Relaxed structures from a DFT study of AlHMe2 adsorbed on bare NiAl(110)

They can include metastable forms and reference structures, such as a clean host or a free molecule. Learned potentials proposed many of the starting structures, and made any amorphous part.

A slab (Al33C2H7Ni32), relaxed in r2SCAN+rVV10 with the first 32 atoms held:
74
Lattice="11.4299 0 0 -5.7149 8.0822 0 0 0 27" pbc="T T F"
Al 1.429 0 5
Al 4.286 0 5
Al 7.144 0 5
Al 10.001 0 5
Ni 0 2.021 5
Ni 2.857 2.021 5
Ni 5.715 2.021 5
Ni 8.572 2.021 5
Al -1.429 4.041 5
Al 1.429 4.041 5
Al 4.286 4.041 5
Al 7.144 4.041 5
Ni -2.857 6.062 5
Ni 0 6.062 5
Ni 2.857 6.062 5
Ni 5.715 6.062 5
Ni 0 0 7.021
Ni 2.857 0 7.021
Ni 5.715 0 7.021
Ni 8.572 0 7.021
Al -1.429 2.021 7.021
Al 1.429 2.021 7.021
Al 4.286 2.021 7.021
Al 7.144 2.021 7.021
Ni -2.857 4.041 7.021
Ni 0 4.041 7.021
Ni 2.857 4.041 7.021
Ni 5.715 4.041 7.021
Al -4.286 6.062 7.021
Al -1.429 6.062 7.021
Al 1.429 6.062 7.021
Al 4.286 6.062 7.021
Al 4.287 0 9.042
Al 10.004 0.002 9.04
Ni 5.718 2.016 9.012
Ni 8.574 2.02 9.01
Al -1.434 4.04 9.025
Al 1.428 4.05 9.045
Al 4.291 4.032 9.025
Al 7.145 4.035 9.041
Ni -2.86 6.065 9.012
Ni -0.003 6.066 9.011
Ni 2.864 6.06 9.006
Ni 5.718 6.056 9.017
Al -4.294 8.076 9.024
Al 1.434 8.079 9.035
Ni 0.023 2.021 9.062
Ni 2.832 2.012 9.057
Ni -2.851 4.032 10.937
Ni 2.886 4.045 10.922
Ni 5.709 4.032 10.943
Ni -0.03 4.055 10.924
Ni -2.911 8.048 10.949
Ni 0.022 8.075 10.934
Ni 2.863 8.074 10.945
Ni 5.727 8.06 10.939
Al 4.29 1.996 11.118
Al 7.146 2.016 11.142
Al 9.983 2.016 11.126
Al 7.156 6.034 11.143
Al -1.438 6.068 11.138
Al 1.429 6.053 11.137
Al 4.283 6.053 11.132
Al 1.426 2.067 11.288
H 1.384 1.934 13.007
Al 1.973 0.293 13.316
H 5.227 7.654 13.874
H 4.186 1.482 14.014
C 3.632 0.598 14.345
H 6.359 6.378 14.308
C -5.206 7.464 14.278
H -1.399 7.83 14.273
H -5.197 7.816 15.316
H 3.38 0.743 15.401

A slab (Al33C2H7Ni32), relaxed in r2SCAN+rVV10 with the first 32 atoms held:
74
Lattice="11.4299 0 0 -5.7149 8.0822 0 0 0 27" pbc="T T F"
Al 1.429 0 5
Al 4.286 0 5
Al 7.144 0 5
Al 10.001 0 5
Ni 0 2.021 5
Ni 2.857 2.021 5
Ni 5.715 2.021 5
Ni 8.572 2.021 5
Al -1.429 4.041 5
Al 1.429 4.041 5
Al 4.286 4.041 5
Al 7.144 4.041 5
Ni -2.857 6.062 5
Ni 0 6.062 5
Ni 2.857 6.062 5
Ni 5.715 6.062 5
Ni 0 0 7.021
Ni 2.857 0 7.021
Ni 5.715 0 7.021
Ni 8.572 0 7.021
Al -1.429 2.021 7.021
Al 1.429 2.021 7.021
Al 4.286 2.021 7.021
Al 7.144 2.021 7.021
Ni -2.857 4.041 7.021
Ni 0 4.041 7.021
Ni 2.857 4.041 7.021
Ni 5.715 4.041 7.021
Al -4.286 6.062 7.021
Al -1.429 6.062 7.021
Al 1.429 6.062 7.021
Al 4.286 6.062 7.021
Ni -0.012 2.017 9.007
Ni 2.855 2.024 9.05
Ni 5.73 2.017 9.006
Ni 8.572 2.013 9.015
Al -1.438 4.038 9.031
Al 7.152 4.038 9.035
Ni 0.003 6.048 9.018
Ni 2.857 6.047 9.009
Ni 5.708 6.045 9.017
Ni -2.855 6.063 9.012
Al -4.293 8.074 9.032
Al -1.422 8.077 9.031
Al 1.435 8.07 9.037
Al 4.279 8.07 9.038
Al 1.443 4.032 9.077
Al 4.269 4.03 9.079
Ni -0.057 4.027 10.934
Ni 5.763 4.026 10.939
Ni -2.857 8.065 10.925
Ni 0.007 8.061 10.945
Ni 2.858 8.072 10.948
Ni 5.709 8.062 10.949
Ni 8.573 4.03 10.952
Al 1.396 1.974 11.108
Al 4.326 1.972 11.101
Al 9.992 2.004 11.149
Al -4.278 6.055 11.14
Al 1.429 6.059 11.105
Al 4.278 6.055 11.099
Al 7.15 2.001 11.15
Ni 2.852 3.97 11.175
Al -1.432 6.058 11.15
H 2.747 3.159 12.48
Al 2.895 4.823 13.44
H 5.385 4.327 13.973
H 0.369 4.646 14.006
C 4.579 4.897 14.443
C 1.228 5.186 14.412
H 0.97 6.25 14.406
H 4.933 5.928 14.549
H 4.423 4.509 15.455
H 1.356 4.895 15.46

The free adsorbate (AlC2H7), relaxed in r2SCAN+rVV10:
10
AlC2H7
Al -0.584 0.012 -0.37
H -1.924 0.042 -1.228
C 0.148 -1.714 0.158
H -0.609 -2.34 0.64
H 1.002 -1.642 0.833
H 0.476 -2.276 -0.724
C 0.256 1.705 0.103
H 1.203 1.593 0.634
H 0.442 2.318 -0.784
H -0.408 2.301 0.739

A slab (Al33C2H7Ni32), relaxed in rev-vdW-DF2 with the first 32 atoms held:
74
Lattice="11.5225 0 0 -5.7612 8.1476 0 0 0 27.2187" pbc="T T F"
Al 1.441 0 5.04
Al 4.321 0 5.04
Al 7.202 0 5.04
Al 10.082 0 5.04
Ni 0 2.037 5.04
Ni 2.88 2.037 5.04
Ni 5.761 2.037 5.04
Ni 8.641 2.037 5.04
Al -1.441 4.074 5.04
Al 1.441 4.074 5.04
Al 4.321 4.074 5.04
Al 7.202 4.074 5.04
Ni -2.88 6.111 5.04
Ni 0 6.111 5.04
Ni 2.88 6.111 5.04
Ni 5.761 6.111 5.04
Ni 0 0 7.078
Ni 2.88 0 7.078
Ni 5.761 0 7.078
Ni 8.641 0 7.078
Al -1.441 2.037 7.078
Al 1.441 2.037 7.078
Al 4.321 2.037 7.078
Al 7.202 2.037 7.078
Ni -2.88 4.074 7.078
Ni 0 4.074 7.078
Ni 2.88 4.074 7.078
Ni 5.761 4.074 7.078
Al -4.321 6.111 7.078
Al -1.441 6.111 7.078
Al 1.441 6.111 7.078
Al 4.321 6.111 7.078
Al 1.444 0.005 9.1
Al 10.082 0.005 9.109
Ni -0.002 2.045 9.081
Ni 5.769 2.045 9.08
Ni 8.635 2.033 9.092
Ni 2.886 2.059 9.13
Al -1.455 4.074 9.107
Al 1.452 4.076 9.139
Al 4.312 4.074 9.123
Al 7.203 4.074 9.123
Ni -2.88 6.116 9.089
Ni -0.005 6.103 9.087
Ni 2.884 6.089 9.128
Ni 5.769 6.103 9.079
Al -1.439 8.145 9.108
Al 1.44 8.143 9.099
Ni 0.018 0.015 11.027
Ni 2.871 0 11.031
Ni 8.632 0.003 11.029
Ni -2.881 4.074 11.049
Ni -0.048 4.069 11.018
Ni 0.015 8.135 11.026
Ni 5.725 4.076 11.073
Al 1.429 2.027 11.215
Al 4.358 1.984 11.2
Al 10.073 2.029 11.25
Ni 2.904 4.085 11.21
Al 1.423 6.127 11.219
Al 7.202 6.108 11.244
Al 4.354 6.169 11.196
Al 7.192 2.04 11.252
Al -1.443 6.12 11.255
H 2.577 4.115 12.722
Al 4.397 4.067 13.273
H 4.231 1.459 13.914
H 4.367 6.687 13.893
C 4.526 2.415 14.374
C 4.617 5.721 14.358
H 5.562 2.295 14.731
H 5.663 5.79 14.703
H 3.881 2.564 15.259
H 3.976 5.614 15.251

A slab (Al33C2H7Ni32), relaxed in vdW-DF2 with the first 32 atoms held:
74
Lattice="11.7522 0 0 -5.8761 8.3101 0 0 0 27.7614" pbc="T T F"
Al 1.469 0 5.141
Al 4.407 0 5.141
Al 7.346 0 5.141
Al 10.283 0 5.141
Ni 0 2.078 5.141
Ni 2.938 2.078 5.141
Ni 5.876 2.078 5.141
Ni 8.814 2.078 5.141
Al -1.469 4.155 5.141
Al 1.469 4.155 5.141
Al 4.407 4.155 5.141
Al 7.346 4.155 5.141
Ni -2.938 6.233 5.141
Ni 0 6.233 5.141
Ni 2.938 6.233 5.141
Ni 5.876 6.233 5.141
Ni 0 0 7.219
Ni 2.938 0 7.219
Ni 5.876 0 7.219
Ni 8.814 0 7.219
Al -1.469 2.078 7.219
Al 1.469 2.078 7.219
Al 4.407 2.078 7.219
Al 7.346 2.078 7.219
Ni -2.938 4.155 7.219
Ni 0 4.155 7.219
Ni 2.938 4.155 7.219
Ni 5.876 4.155 7.219
Al -4.407 6.233 7.219
Al -1.469 6.233 7.219
Al 1.469 6.233 7.219
Al 4.407 6.233 7.219
Ni 0.001 2.089 9.246
Ni 5.883 2.087 9.241
Ni 5.883 6.221 9.242
Al 1.473 0.004 9.291
Al 10.284 0.009 9.296
Ni 2.944 2.102 9.299
Ni 8.805 2.075 9.259
Al -1.486 4.155 9.3
Al 4.396 4.155 9.341
Al 7.339 4.154 9.325
Ni -2.94 6.234 9.257
Ni -0.002 6.221 9.25
Ni 2.941 6.207 9.298
Al -1.466 8.303 9.296
Al 1.468 8.305 9.29
Al 1.493 4.157 9.353
Ni 0.016 0.016 11.263
Ni 2.931 0.004 11.264
Ni 8.808 0.001 11.263
Ni -0.054 4.149 11.255
Ni 8.809 4.155 11.29
Ni 0.013 8.296 11.259
Al 4.455 2.024 11.398
Al 1.451 2.066 11.438
Ni 5.842 4.156 11.351
Al 1.442 6.251 11.444
Al 4.449 6.294 11.393
Al 7.339 2.075 11.483
Al 10.271 2.069 11.483
Ni 2.973 4.173 11.527
Al -4.401 6.234 11.476
Al -1.472 6.242 11.49
H 2.76 4.197 13.1
Al 4.471 4.127 13.685
H 4.265 1.537 14.323
H 4.5 6.725 14.31
C 4.666 2.455 14.759
C 4.819 5.777 14.752
H 5.721 2.271 14.991
H 5.887 5.867 14.976
H 4.148 2.617 15.713
H 4.294 5.67 15.709
